Relaxed point defects in Al2Se2Te (Cc)

Each is one defect in a periodic cell, named by the atoms that it adds and removes. Nearby atoms may have rearranged, and its site needn't be the most stable one. Unless it was free, the lattice is the bulk crystal's, which may come from another functional.

One Al vacancy (Al23Se24Te12), relaxed in r2SCAN:
59
Lattice="12.1327 0 0.1356 -30.3317 -10.6266 -0.339 -16.5418 0 -13.0036" pbc="T T T"
Se -42.908 -10.047 -13.287
Te -38.757 -10.041 -13.113
Te -32.779 -6.488 -12.955
Se -18.637 -2.977 -13.024
Te -14.536 -2.886 -12.877
Al -28.689 -6.46 -10.789
Al -30.74 -10.188 -10.665
Al -24.688 -6.397 -10.668
Al -10.362 -2.899 -10.567
Al -18.572 -2.896 -10.518
Se -30.617 -7.738 -10.041
Se -26.691 -7.633 -9.998
Se -20.58 -4.185 -9.872
Se -12.473 -3.991 -9.886
Se -6.331 -0.625 -9.796
Te -16.472 -4.114 -9.691
Te -10.324 -0.543 -9.618
Se -2.476 -0.397 -9.637
Te -22.893 -7.564 -9.259
Al -26.572 -7.774 -7.559
Al -30.481 -7.743 -7.622
Al -12.282 -4.08 -7.47
Al -6.223 -0.72 -7.473
Al -20.406 -4.115 -7.441
Al -2.16 -0.547 -7.334
Te -24.224 -6.687 -6.944
Se -34.581 -10.209 -6.791
Se -26.406 -10.094 -6.822
Se -20.317 -6.489 -6.717
Se -16.364 -6.521 -6.648
Se -14.263 -2.981 -6.644
Te -30.482 -10.05 -6.549
Se -10.314 -3.01 -6.536
Te -6.251 -2.988 -6.28
Al -26.347 -10.026 -4.382
Al -20.267 -6.475 -4.279
Al -22.334 -10.137 -4.232
Al -16.269 -6.53 -4.177
Al -10.213 -2.967 -4.059
Al -2.088 -2.931 -4.063
Se -22.243 -7.728 -3.548
Te -14.071 -7.593 -3.458
Se -18.294 -7.633 -3.45
Se -12.251 -4.123 -3.376
Se -4.074 -4.168 -3.319
Se 1.998 -0.588 -3.276
Te -8.168 -4.144 -3.11
Se 5.934 -0.567 -3.137
Te -2.073 -0.612 -3.027
Al -22.234 -7.686 -1.079
Al -18.204 -7.733 -0.974
Al -4.044 -4.17 -0.853
Al -12.189 -4.077 -0.881
Al 1.889 -0.469 -0.78
Al 5.997 -0.507 -0.671
Se -18.199 -9.94 -0.219
Se -12.121 -6.472 -0.248
Se -8.117 -6.51 -0.104
Se -6.03 -2.906 -0.148
